Relaxed surfaces of OsAl6 (Cmcm)

Miller indices refer to the conventional cell with roughly a = 7.5 Å, b = 6.5 Å, c = 8.9 Å. A slab's termination, or an adsorbate's site, needn't be the most stable one. Unless it was free, the lattice is the bulk crystal's, which may come from another functional.

A (111) slab (24 Al and 4 Os atoms), relaxed in RPBE:
28
Lattice="5.0212 0 0 0.6384 10.3714 0 0 0 21.9879" pbc="T T F"
Al 4.25 7.597 7.323
Al 2.751 10.179 7.36
Al 2.663 3.17 7.619
Al 0.493 5.115 7.748
Al 0.364 1.949 7.929
Os 5.241 9.861 8.011
Al 1.624 7.834 8.583
Al 2.979 5.672 8.718
Al 3.46 1.141 9.616
Os 4.235 3.7 9.64
Al 4.145 8.607 10.027
Al 1.628 10.21 10.012
Al 1.688 3.243 10.305
Al 0.532 5.929 10.405
Al 3.212 5.248 11.583
Al 2.056 7.934 11.682
Al 2.116 0.966 11.976
Al 4.621 2.57 11.961
Os 4.531 7.477 12.348
Al 5.305 10.035 12.372
Al 0.765 5.505 13.27
Al 2.12 3.342 13.405
Os 3.525 1.315 13.977
Al 3.38 9.228 14.059
Al 3.251 6.061 14.24
Al 1.081 8.006 14.369
Al 0.994 0.997 14.628
Al 4.515 3.579 14.664

A (111) slab with Cl added as an adsorbate (48 Al, 1 Cl and 8 Os atoms), relaxed in RPBE with the first 28 atoms held:
57
Lattice="10.0423 0 0 0.6384 10.3714 0 0 0 21.9879" pbc="T T F"
Al 4.25 7.597 6.073
Al 9.272 7.597 6.073
Al 2.751 10.179 6.11
Al 7.772 10.179 6.11
Al 2.663 3.17 6.369
Al 7.685 3.17 6.369
Al 0.493 5.115 6.498
Al 5.514 5.115 6.498
Al 0.364 1.949 6.679
Al 5.385 1.949 6.679
Os 5.241 9.861 6.761
Os 10.262 9.861 6.761
Al 1.624 7.834 7.333
Al 6.645 7.834 7.333
Al 2.979 5.672 7.468
Al 8.001 5.672 7.468
Al 3.46 1.141 8.366
Al 8.481 1.141 8.366
Os 4.235 3.7 8.39
Os 9.256 3.7 8.39
Al 4.145 8.607 8.777
Al 9.166 8.607 8.777
Al 1.628 10.21 8.762
Al 6.649 10.21 8.762
Al 1.688 3.243 9.055
Al 6.709 3.243 9.055
Al 0.532 5.929 9.155
Al 5.553 5.929 9.155
Al 3.216 5.249 10.321
Al 8.24 5.251 10.335
Al 2.072 7.933 10.427
Al 7.079 7.922 10.435
Al 2.119 0.936 10.731
Al 7.118 0.972 10.734
Al 4.613 2.55 10.705
Al 9.629 2.57 10.712
Os 4.539 7.479 11.126
Os 9.565 7.48 11.085
Al 10.287 10.046 11.101
Al 5.301 10.001 11.19
Al 5.774 5.492 12.007
Al 2.103 3.342 12.132
Al 0.755 5.518 12.06
Al 7.136 3.35 12.167
Os 3.514 1.33 12.724
Os 8.534 1.319 12.732
Al 8.359 9.213 12.804
Al 3.248 6.057 12.966
Al 8.27 6.112 12.992
Al 3.464 9.198 12.993
Al 1.088 8.043 13.088
Al 6.103 7.923 13.222
Al 0.997 0.967 13.358
Al 6.005 1.04 13.388
Al 4.497 3.585 13.417
Al 9.529 3.58 13.42
Cl 4.738 8.238 15.056

A (111) slab with Cl added as an adsorbate (48 Al, 1 Cl and 8 Os atoms), relaxed in RPBE with the first 28 atoms held:
57
Lattice="10.0423 0 0 0.6384 10.3714 0 0 0 21.9879" pbc="T T F"
Al 4.25 7.597 6.073
Al 9.272 7.597 6.073
Al 2.751 10.179 6.11
Al 7.772 10.179 6.11
Al 2.663 3.17 6.369
Al 7.685 3.17 6.369
Al 0.493 5.115 6.498
Al 5.514 5.115 6.498
Al 0.364 1.949 6.679
Al 5.385 1.949 6.679
Os 5.241 9.861 6.761
Os 10.262 9.861 6.761
Al 1.624 7.834 7.333
Al 6.645 7.834 7.333
Al 2.979 5.672 7.468
Al 8.001 5.672 7.468
Al 3.46 1.141 8.366
Al 8.481 1.141 8.366
Os 4.235 3.7 8.39
Os 9.256 3.7 8.39
Al 4.145 8.607 8.777
Al 9.166 8.607 8.777
Al 1.628 10.21 8.762
Al 6.649 10.21 8.762
Al 1.688 3.243 9.055
Al 6.709 3.243 9.055
Al 0.532 5.929 9.155
Al 5.553 5.929 9.155
Al 3.211 5.248 10.327
Al 8.216 5.267 10.32
Al 2.05 7.922 10.431
Al 7.077 7.934 10.428
Al 2.114 0.974 10.726
Al 7.119 1.047 10.731
Al 4.632 2.595 10.728
Al 9.632 2.637 10.763
Os 4.527 7.472 11.1
Os 9.548 7.465 11.102
Al 5.313 10.04 11.128
Al 10.303 10.051 11.095
Al 5.755 5.475 12.002
Al 2.122 3.353 12.141
Al 0.67 5.458 12.13
Al 7.236 3.424 12.316
Os 3.523 1.32 12.724
Os 8.559 1.339 12.722
Al 3.395 9.226 12.811
Al 8.39 9.257 12.783
Al 3.224 6.044 12.975
Al 8.232 6.055 12.989
Al 1.087 8.012 13.096
Al 6.114 7.989 13.105
Al 0.99 0.965 13.364
Al 6.022 1.03 13.378
Al 4.498 3.579 13.442
Al 9.539 3.53 13.794
Cl 10.199 3.787 15.849

A (111) slab with OH added as an adsorbate (48 Al, 1 H, 1 O and 8 Os atoms), relaxed in RPBE with the first 28 atoms held:
58
Lattice="10.0423 0 0 0.6384 10.3714 0 0 0 21.9879" pbc="T T F"
Al 4.25 7.597 6.073
Al 9.272 7.597 6.073
Al 2.751 10.179 6.11
Al 7.772 10.179 6.11
Al 2.663 3.17 6.369
Al 7.685 3.17 6.369
Al 0.493 5.115 6.498
Al 5.514 5.115 6.498
Al 0.364 1.949 6.679
Al 5.385 1.949 6.679
Os 5.241 9.861 6.761
Os 10.262 9.861 6.761
Al 1.624 7.834 7.333
Al 6.645 7.834 7.333
Al 2.979 5.672 7.468
Al 8.001 5.672 7.468
Al 3.46 1.141 8.366
Al 8.481 1.141 8.366
Os 4.235 3.7 8.39
Os 9.256 3.7 8.39
Al 4.145 8.607 8.777
Al 9.166 8.607 8.777
Al 1.628 10.21 8.762
Al 6.649 10.21 8.762
Al 1.688 3.243 9.055
Al 6.709 3.243 9.055
Al 0.532 5.929 9.155
Al 5.553 5.929 9.155
Al 3.213 5.247 10.314
Al 8.239 5.258 10.336
Al 2.073 7.93 10.42
Al 7.077 7.933 10.447
Al 2.111 0.94 10.736
Al 7.115 0.974 10.732
Al 4.612 2.551 10.704
Al 9.626 2.581 10.714
Os 4.537 7.474 11.112
Os 9.565 7.486 11.095
Al 10.277 10.052 11.095
Al 5.271 10.01 11.166
Al 5.774 5.505 12.021
Al 2.096 3.343 12.137
Al 0.744 5.52 12.069
Al 7.136 3.359 12.159
Os 3.511 1.334 12.728
Os 8.533 1.325 12.731
Al 8.358 9.218 12.81
Al 3.239 6.042 12.943
Al 8.263 6.128 13
Al 1.12 8.059 13.077
Al 3.541 9.18 13.082
Al 6.079 7.956 13.214
Al 1.003 0.934 13.351
Al 6.005 1.053 13.371
Al 4.493 3.589 13.411
Al 9.525 3.579 13.426
O 4.721 8.408 14.452
H 4.934 8.993 15.201
